Relaxed structures: F-43m InAs(110) on P-62m SrAs(10-10)

2 cells of InAs(110) on 1 of SrAs(10-10), with [001] along [0001]; the film is strained by +2.5% and −4.0% in the plane and +0.0% along its normal. The learned potential PET-MAD placed the film on the substrate, for up to three pairs of terminations. DFT then relaxed up to 6 Å on each side of the interface, with the rest of the substrate held and the rest of the film rigid, and the same atoms of each slab alone.

The interface (46 As, 22 In and 24 Sr atoms), relaxed in r2SCAN+rVV10:
92
Lattice="6.2422 0 0 0 8.2628 0 0 0 64" pbc="T T F"
Sr 3.122 2.33 6.909
As 1.247 0.028 7.002
As 4.988 0.028 6.997
Sr 0.001 5.605 7.138
As 1.867 4.143 9.196
As 4.378 4.144 9.193
Sr 3.121 7.087 9.29
Sr 6.239 1.588 9.35
Sr 0 5.413 11.502
As 1.277 0 11.667
As 4.966 0 11.667
Sr 3.121 2.665 11.822
Sr 3.121 6.796 13.897
As 1.277 4.131 14.052
As 4.966 4.131 14.052
Sr 0 1.282 14.217
As 1.875 0 16.438
As 4.367 0 16.438
Sr 3.121 2.934 16.438
Sr 0 5.699 16.438
Sr 0 1.282 18.658
As 1.277 4.131 18.823
As 4.966 4.131 18.823
Sr 3.121 6.796 18.978
Sr 3.121 2.665 21.053
As 1.277 0 21.208
As 4.966 0 21.208
Sr 0 5.413 21.373
Sr 0 1.568 23.593
As 1.875 4.131 23.593
As 4.367 4.131 23.593
Sr 3.121 7.065 23.593
Sr 0 5.413 25.814
As 1.277 0 25.979
As 4.966 0 25.979
Sr 3.121 2.665 26.134
Sr 3.121 6.796 28.209
As 1.277 4.131 28.364
As 4.966 4.131 28.364
Sr 0 1.282 28.529
As 1.883 0.01 30.674
As 4.346 8.245 30.693
Sr 3.18 2.93 30.771
Sr 6.212 5.761 30.755
Sr 0.046 1.257 32.75
As 1.364 4.246 33.05
As 5.107 4.022 33.169
Sr 3.087 6.937 33.38
In 5.928 7.25 35.09
As 1.636 0.957 35.259
As 1.394 5.123 35.415
In 6.133 2.986 35.645
In 2.904 0.775 37.52
In 3.13 5.023 37.479
As 4.672 7.109 37.472
As 4.522 2.847 37.65
As 1.509 5.031 39.604
As 1.452 0.86 39.696
In 6.156 2.964 39.705
In 6.098 7.061 39.67
In 2.99 0.874 41.819
As 4.591 2.939 41.819
In 2.99 5.005 41.819
As 4.591 7.071 41.819
As 1.47 0.874 43.971
In 6.111 2.939 43.971
As 1.47 5.005 43.971
In 6.111 7.071 43.971
In 2.99 0.874 46.123
As 4.591 2.939 46.122
In 2.99 5.005 46.123
As 4.591 7.071 46.122
As 1.47 0.874 48.274
In 6.111 2.939 48.274
As 1.47 5.005 48.274
In 6.111 7.071 48.274
In 2.99 0.874 50.426
As 4.591 2.939 50.426
In 2.99 5.005 50.426
As 4.591 7.071 50.426
In 6.132 2.943 52.54
In 6.132 7.075 52.54
As 1.503 0.877 52.6
As 1.503 5.009 52.6
As 4.584 2.945 54.688
As 4.584 7.077 54.688
In 2.98 0.879 54.819
In 2.98 5.011 54.819
In 0.314 2.944 56.367
In 0.314 7.075 56.367
As 1.666 0.878 57.126
As 1.666 5.009 57.126

The strained slab of F-43m InAs(110) alone (22 As and 22 In atoms), relaxed in r2SCAN+rVV10:
44
Lattice="6.2422 0 0 0 8.2628 0 0 0 35.84" pbc="T T F"
As 1.662 0.869 6.916
As 1.662 5.001 6.916
In 0.309 2.935 7.675
In 0.31 7.067 7.675
In 2.975 0.87 9.224
In 2.975 5.002 9.224
As 4.577 2.936 9.353
As 4.578 7.068 9.353
As 1.498 0.868 11.443
As 1.498 5 11.443
In 6.127 2.934 11.503
In 6.127 7.065 11.503
In 2.985 0.864 13.617
As 4.587 2.93 13.617
In 2.985 4.996 13.617
As 4.587 7.062 13.617
As 1.466 0.865 15.768
In 6.106 2.93 15.769
As 1.466 4.996 15.768
In 6.106 7.062 15.769
In 2.985 0.864 17.92
As 4.587 2.93 17.92
In 2.985 4.996 17.92
As 4.587 7.062 17.92
As 1.466 0.865 20.072
In 6.106 2.93 20.072
As 1.466 4.996 20.072
In 6.106 7.062 20.072
In 2.985 0.864 22.224
As 4.587 2.93 22.223
In 2.985 4.996 22.224
As 4.587 7.062 22.223
In 6.128 2.934 24.337
In 6.128 7.066 24.337
As 1.498 0.868 24.398
As 1.498 5 24.398
As 4.579 2.936 26.485
As 4.579 7.068 26.485
In 2.975 0.87 26.617
In 2.975 5.002 26.617
In 0.31 2.935 28.165
In 0.31 7.066 28.165
As 1.661 0.869 28.924
As 1.661 5 28.924
